Relaxed surfaces of BaLa2O4 (Pnma)

Miller indices refer to the conventional cell with roughly a = 10.7 Å, b = 3.7 Å, c = 12.7 Å. A slab's termination, or an adsorbate's site, needn't be the most stable one. Unless it was free, the lattice is the bulk crystal's, which may come from another functional.

A (001) slab (4 Ba, 8 La and 16 O atoms), relaxed in r2SCAN:
28
Lattice="3.7025 0 0 0 10.7154 0 0 0 27.5957" pbc="T T F"
O 2.777 0.208 8.274
O 0.926 7.6 8.937
Ba 2.777 2.545 8.988
La 0.926 9.941 9.227
La 2.777 6.262 9.253
O 0.926 4.534 9.421
O 0.926 1.515 10.633
O 2.777 9.413 11.013
O 2.777 5.991 11.498
La 0.926 4.329 11.991
La 2.777 0.746 12.242
Ba 0.926 7.974 12.386
O 2.777 3.082 12.945
O 0.926 0.17 13.576
O 0.926 5.528 14.02
O 2.777 8.439 14.65
Ba 0.926 2.616 15.21
La 2.777 6.104 15.354
La 0.926 9.687 15.605
O 2.777 0.633 16.098
O 2.777 4.055 16.583
O 0.926 6.873 16.962
O 0.926 9.891 18.175
La 2.777 0.904 18.343
La 0.926 4.583 18.369
Ba 2.777 7.903 18.608
O 0.926 2.243 18.659
O 2.777 5.566 19.322

A (100) slab (4 Ba, 8 La and 16 O atoms), relaxed in r2SCAN:
28
Lattice="3.7025 0 0 0 12.6505 0 0 0 26.5316" pbc="T T F"
Ba 0.926 1.991 8.123
O 2.777 3.799 8.425
O 2.777 0.243 9.15
La 0.926 4.933 9.688
O 0.926 7.228 9.935
La 0.926 11.265 9.851
O 2.777 10.109 10.568
O 0.926 2.677 10.712
La 2.777 7.774 11.245
O 2.777 5.303 11.335
La 2.777 1.48 11.476
O 0.926 12.385 11.825
O 0.926 8.592 12.865
Ba 0.926 4.459 13.25
Ba 2.777 10.785 13.282
O 2.777 2.267 13.667
O 2.777 6.059 14.707
La 0.926 7.805 15.055
O 0.926 11.628 15.196
La 0.926 1.449 15.287
O 2.777 9.002 15.82
O 0.926 3.783 15.964
O 2.777 0.902 16.596
La 2.777 4.94 16.681
La 2.777 11.258 16.843
O 0.926 6.568 17.381
O 0.926 10.124 18.107
Ba 2.777 8.316 18.409

A (302) slab (16 Ba, 32 La and 64 O atoms), relaxed in r2SCAN with the first 44 atoms held:
112
Lattice="3.7025 0 0 0 43.5843 0 0 0 28.2463" pbc="T T F"
O 0.926 22.645 12.101
Ba 0.926 2.918 12.432
O 0.926 19.455 12.437
La 2.777 20.912 12.411
Ba 2.777 24.718 12.446
La 0.926 6.471 12.473
La 2.777 31.586 12.536
La 2.777 42.803 12.494
La 0.926 17.066 12.643
La 0.926 28.283 12.6
La 2.777 9.814 12.663
Ba 2.777 13.366 12.704
Ba 0.926 35.15 12.69
La 0.926 38.956 12.725
O 2.777 40.414 12.699
O 2.777 37.224 13.035
O 0.926 11.236 13.465
O 2.777 7.645 13.69
O 2.777 27.508 13.834
O 0.926 30.426 13.86
O 0.926 15.067 13.969
O 2.777 33.399 14.12
O 0.926 42.755 14.126
O 2.777 17.501 14.277
O 2.777 2.143 14.386
O 0.926 5.061 14.412
O 0.926 24.923 14.557
O 2.777 21.332 14.781
O 0.926 38.929 15.211
Ba 0.926 19.203 15.542
O 0.926 35.739 15.547
La 2.777 37.197 15.521
La 2.777 4.286 15.647
La 2.777 15.503 15.604
La 0.926 22.755 15.583
Ba 2.777 41.003 15.556
La 0.926 0.983 15.71
Ba 0.926 7.85 15.8
La 0.926 11.657 15.835
O 2.777 13.114 15.81
La 2.777 26.098 15.773
Ba 2.777 29.651 15.814
La 0.926 33.351 15.753
O 2.777 9.924 16.145
O 2.777 13.215 8.523
O 0.926 16.635 8.595
O 0.926 35.979 8.638
O 2.777 43.173 8.65
O 0.926 27.765 8.655
O 2.777 32.227 8.837
Ba 0.926 30.291 9.247
O 0.926 3.266 9.34
O 0.926 6.473 9.259
La 2.777 15.456 9.278
La 2.777 4.623 9.366
La 0.926 33.712 9.378
La 0.926 0.664 9.484
Ba 2.777 8.271 9.519
La 0.926 12.228 9.506
La 2.777 26.768 9.535
O 2.777 24.178 9.551
La 2.777 36.97 9.601
Ba 0.926 18.847 9.668
La 0.926 22.798 9.741
Ba 2.777 40.819 9.691
O 2.777 21.048 9.916
O 0.926 38.671 10.245
O 2.777 10.951 10.523
O 2.777 34.948 10.68
O 0.926 14.127 10.839
O 0.926 42.263 10.919
O 2.777 17.249 11.035
O 2.777 29.257 11.139
O 0.926 26.28 11.234
O 2.777 1.267 11.265
O 0.926 32.411 11.412
O 0.926 8.627 11.485
O 2.777 5.08 11.613
O 0.926 27.489 16.634
O 2.777 0.158 16.835
O 2.777 23.941 16.761
O 2.777 6.289 17.012
O 0.926 31.302 16.982
O 0.926 3.311 17.107
O 0.926 15.32 17.211
O 2.777 33.89 17.327
O 2.777 18.442 17.407
O 0.926 41.205 17.566
O 0.926 21.618 17.724
O 2.777 37.482 18.001
O 0.926 11.521 18.331
La 2.777 9.771 18.506
Ba 2.777 13.722 18.578
Ba 0.926 35.334 18.555
La 0.926 39.183 18.645
La 0.926 5.801 18.711
O 0.926 8.391 18.695
La 2.777 20.341 18.74
Ba 0.926 24.297 18.727
La 2.777 31.905 18.762
La 0.926 27.946 18.881
O 2.777 29.303 18.907
La 2.777 42.441 18.868
Ba 2.777 2.277 18.999
La 0.926 17.113 18.969
O 2.777 26.096 18.988
O 0.926 0.342 19.409
O 2.777 4.804 19.591
O 0.926 32.981 19.597
O 2.777 40.174 19.609
O 2.777 15.934 19.652
O 0.926 19.354 19.723

A (001) slab (8 Ba, 16 La and 32 O atoms), relaxed in r2SCAN with the first 32 atoms held:
56
Lattice="3.7025 0 0 0 10.7154 0 0 0 40.2462" pbc="T T F"
O 2.777 3.055 12.888
O 0.926 0.09 13.37
O 0.926 5.448 14.225
O 2.777 8.413 14.707
Ba 0.926 2.671 15.117
La 2.777 6.142 15.507
La 0.926 9.811 15.552
O 2.777 0.732 15.976
O 2.777 3.991 16.753
O 0.926 6.724 17.168
O 0.926 9.983 17.945
La 2.777 0.905 18.369
La 0.926 4.573 18.414
Ba 2.777 8.045 18.804
O 0.926 2.303 19.214
O 2.777 5.267 19.696
O 2.777 10.625 20.551
O 0.926 7.66 21.033
Ba 2.777 2.687 21.442
La 0.926 9.931 21.832
La 2.777 6.263 21.877
O 0.926 4.625 22.302
O 0.926 1.366 23.079
O 2.777 9.349 23.493
O 2.777 6.09 24.27
La 2.777 0.785 24.739
La 0.926 4.453 24.695
Ba 0.926 8.028 25.129
O 2.777 3.055 25.539
O 0.926 0.09 26.021
O 0.926 5.448 26.876
O 2.777 8.413 27.358
O 2.777 0.26 8.209
O 0.926 7.613 8.828
Ba 2.777 2.596 8.95
La 0.926 9.959 9.129
La 2.777 6.346 9.325
O 0.926 4.603 9.523
O 0.926 1.499 10.51
O 2.777 9.368 10.921
O 2.777 6.048 11.599
La 0.926 4.408 12.038
La 2.777 0.754 12.108
Ba 0.926 8.054 12.441
Ba 0.926 2.696 27.806
La 2.777 6.112 28.138
La 0.926 9.766 28.208
O 2.777 0.69 28.647
O 2.777 4.011 29.325
O 0.926 6.857 29.736
O 0.926 9.961 30.723
La 2.777 0.988 30.921
La 0.926 4.602 31.117
Ba 2.777 7.954 31.296
O 0.926 2.255 31.418
O 2.777 5.618 32.037
